Relaxed structures: Pm-3m Rb3AuO(110) on F-43m AlP(110)

1 cell of Rb3AuO(110) on 2 of AlP(110), with [001] along [001]; the film is strained by +0.0% and +0.0% in the plane and +0.1% along its normal. The learned potential PET-MAD placed the film on the substrate, for up to three pairs of terminations. DFT then relaxed up to 6 Å on each side of the interface, with the rest of the substrate held and the rest of the film rigid, and the same atoms of each slab alone.

The interface (20 Al, 6 Au, 6 O, 20 P and 18 Rb atoms), relaxed in r2SCAN+rVV10:
70
Lattice="0 5.4636 0 -7.7267 0 0 0 0 56" pbc="T T F"
P -3.868 1.223 6.913
P -0.005 1.223 6.913
Al -5.799 2.326 7.521
Al -1.936 2.326 7.521
Al -3.864 0.003 8.935
Al -0.001 0.003 8.935
P -5.797 4.099 9.03
P -1.934 4.099 9.03
P -3.863 1.342 10.929
P 0 1.342 10.929
Al -5.794 2.717 10.967
Al -1.93 2.717 10.967
Al -3.863 0 12.875
Al 0 0 12.875
P -5.795 4.098 12.875
P -1.932 4.098 12.875
P -3.863 1.366 14.807
P 0 1.366 14.807
Al -5.795 2.732 14.807
Al -1.932 2.732 14.807
Al -3.863 0 16.738
Al 0 0 16.738
P -5.795 4.098 16.738
P -1.932 4.098 16.738
P -3.863 1.366 18.67
P 0 1.366 18.67
Al -5.795 2.732 18.67
Al -1.932 2.732 18.67
P -5.8 4.075 20.631
P -1.936 4.076 20.628
Al -3.869 5.446 20.583
Al -0.003 5.452 20.587
P -3.872 1.374 22.515
P -0.007 1.377 22.525
Al -5.796 2.753 22.627
Al -1.946 2.754 22.616
Al -7.704 5.003 23.937
Al -3.904 5.08 24.024
P -1.947 3.997 24.641
P -5.802 3.938 24.684
Rb -1.224 1.322 26.82
Rb -3.895 3.915 27.811
O -3.355 1.181 28.263
Au -7.625 3.994 28.664
Rb -5.612 1.222 29.844
Rb -1.762 1.204 30.385
O -7.299 1.214 32.113
Rb -7.299 3.946 32.113
Au -3.436 3.946 32.113
Rb -5.367 1.214 34.045
Rb -1.504 1.214 34.045
O -3.436 1.214 35.978
Au -7.299 3.946 35.978
Rb -3.436 3.946 35.978
Rb -5.367 1.214 37.91
Rb -1.504 1.214 37.91
O -7.299 1.214 39.843
Rb -7.299 3.946 39.843
Au -3.436 3.946 39.843
Rb -5.367 1.214 41.776
Rb -1.504 1.214 41.776
O -3.436 1.214 43.708
Au -7.299 3.946 43.708
Rb -3.436 3.946 43.708
Rb -5.623 1.213 45.373
Rb -1.717 1.218 45.864
Au -3.744 3.956 47.283
O -7.177 1.213 47.581
Rb -0.026 3.948 47.625
Rb -5.142 1.215 49.047

The strained slab of Pm-3m Rb3AuO(110) alone (6 Au, 6 O and 18 Rb atoms), relaxed in r2SCAN+rVV10:
30
Lattice="0 5.4636 0 -7.7267 0 0 0 0 35.84" pbc="T T F"
Rb -1.232 1.234 6.8
Rb -3.907 3.965 8.08
O -3.32 1.226 8.206
Au -7.615 3.972 8.547
Rb -5.563 1.237 9.987
Rb -1.796 1.215 10.44
O -7.34 1.224 12.106
Rb -7.34 3.956 12.106
Au -3.477 3.956 12.106
Rb -5.409 1.224 14.038
Rb -1.545 1.224 14.038
O -3.477 1.224 15.971
Au -7.34 3.956 15.971
Rb -3.477 3.956 15.971
Rb -5.409 1.224 17.903
Rb -1.545 1.224 17.903
O -7.34 1.224 19.836
Rb -7.34 3.956 19.836
Au -3.477 3.956 19.836
Rb -5.409 1.224 21.769
Rb -1.545 1.224 21.769
O -3.477 1.224 23.701
Au -7.34 3.956 23.701
Rb -3.477 3.956 23.701
Rb -5.665 1.224 25.366
Rb -1.758 1.228 25.858
Au -3.786 3.966 27.276
O -7.219 1.223 27.574
Rb -0.067 3.958 27.618
Rb -5.184 1.226 29.04
